Relaxed structures: Fm-3m KCl(100) on P63/mmc MoTe2(0001)

5 cells of KCl(100) on 9 of MoTe2(0001), with [001] along [1-100]; the film is strained by +2.3% and −1.6% in the plane and +0.2% along its normal. The learned potential PET-MAD placed the film on the substrate, for up to three pairs of terminations. DFT then relaxed up to 6 Å on each side of the interface, with the rest of the substrate held and the rest of the film rigid, and the same atoms of each slab alone.

The interface (30 Cl, 30 K, 36 Mo and 72 Te atoms), relaxed in r2SCAN+rVV10:
168
Lattice="0 6.1415 0 -15.9562 -3.0708 0 0 0 57.6" pbc="T T F"
Te -14.188 -2.047 6.851
Te -10.642 -2.047 6.851
Te -12.415 1.024 6.851
Te -8.87 1.024 6.851
Te -5.324 1.024 6.851
Te -1.778 1.024 6.851
Te -7.097 4.094 6.851
Te -3.551 4.094 6.851
Te -0.005 4.094 6.851
Mo -12.417 -1.023 8.64
Mo -8.871 -1.023 8.64
Mo -5.326 -1.023 8.64
Mo -14.19 2.048 8.64
Mo -10.644 2.048 8.64
Mo -7.099 2.048 8.64
Mo -3.553 2.048 8.64
Mo -0.007 2.048 8.64
Mo -1.78 5.119 8.64
Te -14.189 -2.047 10.434
Te -10.643 -2.047 10.434
Te -12.416 1.023 10.434
Te -8.87 1.024 10.434
Te -5.325 1.024 10.434
Te -1.779 1.024 10.434
Te -7.098 4.094 10.434
Te -3.552 4.094 10.434
Te -0.006 4.094 10.434
Te -12.41 -1.024 13.912
Te -8.865 -1.024 13.912
Te -5.319 -1.024 13.912
Te -14.183 2.047 13.912
Te -10.638 2.047 13.912
Te -7.092 2.047 13.912
Te -3.546 2.047 13.912
Te 0 2.047 13.912
Te -1.773 5.118 13.912
Mo -14.183 -2.047 15.707
Mo -10.638 -2.047 15.707
Mo -12.41 1.024 15.707
Mo -8.865 1.024 15.707
Mo -5.319 1.024 15.707
Mo -1.773 1.024 15.707
Mo -7.092 4.094 15.707
Mo -3.546 4.094 15.707
Mo 0 4.094 15.707
Te -12.41 -1.024 17.503
Te -8.865 -1.024 17.503
Te -5.319 -1.024 17.503
Te -14.183 2.047 17.503
Te -10.638 2.047 17.503
Te -7.092 2.047 17.503
Te -3.546 2.047 17.503
Te 0 2.047 17.503
Te -1.773 5.118 17.503
Te -14.183 -2.047 21.032
Te -10.638 -2.047 21.032
Te -12.41 1.024 21.032
Te -8.865 1.024 21.032
Te -5.319 1.024 21.032
Te -1.773 1.024 21.032
Te -7.092 4.094 21.032
Te -3.546 4.094 21.032
Te 0 4.094 21.032
Mo -12.41 -1.024 22.827
Mo -8.865 -1.024 22.827
Mo -5.319 -1.024 22.827
Mo -14.183 2.047 22.827
Mo -10.638 2.047 22.827
Mo -7.092 2.047 22.827
Mo -3.546 2.047 22.827
Mo 0 2.047 22.827
Mo -1.773 5.118 22.827
Te -14.183 -2.047 24.623
Te -10.638 -2.047 24.623
Te -12.41 1.024 24.623
Te -8.865 1.024 24.623
Te -5.319 1.024 24.623
Te -1.773 1.024 24.623
Te -7.092 4.094 24.623
Te -3.546 4.094 24.623
Te 0 4.094 24.623
Te -15.952 -1.026 28.107
Te -12.412 -1.029 28.109
Te -8.863 -1.025 28.109
Te -14.177 2.042 28.109
Te -10.636 2.045 28.107
Te -7.085 2.044 28.107
Te -3.546 2.044 28.107
Te -5.316 5.113 28.111
Te -1.77 5.117 28.109
Mo -14.185 -2.055 29.905
Mo -15.951 1.021 29.901
Mo -12.404 1.016 29.905
Mo -8.86 1.028 29.899
Mo -5.316 1.018 29.906
Mo -1.772 1.028 29.899
Mo -10.638 4.092 29.901
Mo -7.091 4.088 29.903
Mo -3.542 4.088 29.903
Te -12.415 -1.032 31.696
Te -8.865 -1.02 31.687
Te -14.174 2.038 31.696
Te -10.633 2.047 31.695
Te -7.084 2.042 31.7
Te -3.547 2.043 31.7
Te 0.001 2.047 31.696
Te -5.316 5.109 31.692
Te -1.768 5.121 31.687
Cl -14.86 -2.558 35.163
K -14.861 0.509 35.171
Cl -11.67 0.514 35.162
K -8.477 0.506 35.164
Cl -5.285 0.526 35.165
K -2.092 0.504 35.164
K -11.668 3.581 35.171
Cl -8.478 3.567 35.158
K -5.287 3.584 35.173
Cl -2.096 3.564 35.157
K -14.87 -2.566 38.266
Cl -14.87 0.505 38.26
K -11.677 0.505 38.266
Cl -8.487 0.501 38.258
K -5.295 0.507 38.267
Cl -2.104 0.501 38.258
Cl -11.679 3.576 38.261
K -8.488 3.572 38.265
Cl -5.297 3.578 38.262
K -2.106 3.572 38.264
Cl -14.875 -2.569 41.379
K -14.875 0.502 41.379
Cl -11.683 0.502 41.379
K -8.492 0.502 41.379
Cl -5.301 0.502 41.379
K -2.11 0.502 41.379
K -11.683 3.573 41.379
Cl -8.492 3.573 41.379
K -5.301 3.573 41.379
Cl -2.11 3.573 41.379
K -14.875 -2.569 44.505
Cl -14.875 0.502 44.505
K -11.683 0.502 44.505
Cl -8.492 0.502 44.505
K -5.301 0.502 44.505
Cl -2.11 0.502 44.505
Cl -11.683 3.573 44.505
K -8.492 3.573 44.505
Cl -5.301 3.573 44.505
K -2.11 3.573 44.505
Cl -14.88 -2.569 47.632
K -14.862 0.51 47.633
Cl -11.689 0.502 47.632
K -8.479 0.51 47.633
Cl -5.306 0.502 47.632
K -2.097 0.51 47.633
K -11.671 3.581 47.633
Cl -8.497 3.573 47.632
K -5.288 3.581 47.633
Cl -2.115 3.573 47.632
K -14.872 -2.568 50.736
K -11.68 0.503 50.736
K -5.298 0.503 50.736
K -8.489 3.573 50.736
K -2.107 3.573 50.736
Cl -14.873 0.501 50.753
Cl -8.49 0.501 50.753
Cl -2.108 0.501 50.753
Cl -11.681 3.571 50.753
Cl -5.299 3.571 50.753

The strained slab of Fm-3m KCl(100) alone (30 Cl and 30 K atoms), relaxed in r2SCAN+rVV10:
60
Lattice="0 6.1415 0 -15.9562 -3.0708 0 0 0 28.8" pbc="T T F"
Cl -14.864 -2.559 6.594
K -14.866 0.511 6.627
Cl -11.673 0.51 6.596
K -8.486 0.513 6.617
Cl -5.289 0.514 6.596
K -2.095 0.514 6.614
K -11.667 3.582 6.625
Cl -8.482 3.584 6.592
K -5.287 3.587 6.626
Cl -2.097 3.584 6.597
K -14.874 -2.564 9.711
Cl -14.874 0.504 9.716
K -11.679 0.497 9.712
Cl -8.49 0.503 9.712
K -5.292 0.502 9.715
Cl -2.107 0.501 9.713
Cl -11.682 3.571 9.713
K -8.487 3.575 9.71
Cl -5.299 3.574 9.716
K -2.105 3.568 9.715
Cl -14.879 -2.571 12.833
K -14.879 0.5 12.833
Cl -11.687 0.5 12.833
K -8.496 0.5 12.833
Cl -5.305 0.5 12.833
K -2.114 0.5 12.833
K -11.687 3.57 12.833
Cl -8.496 3.57 12.833
K -5.305 3.57 12.833
Cl -2.114 3.57 12.833
K -14.879 -2.571 15.96
Cl -14.879 0.5 15.96
K -11.687 0.5 15.96
Cl -8.496 0.5 15.96
K -5.305 0.5 15.96
Cl -2.114 0.5 15.96
Cl -11.687 3.57 15.96
K -8.496 3.57 15.96
Cl -5.305 3.57 15.96
K -2.114 3.57 15.96
Cl -14.884 -2.571 19.086
K -14.866 0.508 19.088
Cl -11.693 0.5 19.086
K -8.483 0.508 19.088
Cl -5.31 0.5 19.086
K -2.101 0.508 19.088
K -11.675 3.579 19.088
Cl -8.501 3.571 19.086
K -5.292 3.579 19.088
Cl -2.119 3.571 19.086
K -14.876 -2.57 22.191
Cl -14.877 0.498 22.208
K -11.684 0.5 22.191
Cl -8.494 0.499 22.208
K -5.302 0.5 22.191
Cl -2.112 0.499 22.208
Cl -11.685 3.569 22.208
K -8.493 3.571 22.191
Cl -5.303 3.569 22.208
K -2.111 3.571 22.191
